Relaxed structures from a DFT study of gaseous HfS2; name: hafnium disulfide

They can include metastable forms and fragments. An ion may have rearranged or come apart. Learned potentials proposed many of the starting structures.

The neutral form of HfS2 (1 Hf and 2 S atoms, singlet), relaxed in ωB97X-D3(BJ):
3
pbc="F F F"
Hf -0.209 -0.67 0.403
S 1.823 0.178 0.43
S -1.614 0.491 -0.833

The cation of HfS2 (1 Hf and 2 S atoms, charge +1, doublet), relaxed in ωB97X-D3(BJ):
3
pbc="F F F"
Hf -0.281 -0.839 0.555
S 1.575 0.301 0.27
S -1.294 0.538 -0.826

The anion of HfS2 (1 Hf and 2 S atoms, charge -1, doublet), relaxed in ωB97X-D3(BJ):
3
pbc="F F F"
Hf -0.184 -0.592 0.348
S 1.958 0.12 0.512
S -1.774 0.472 -0.86
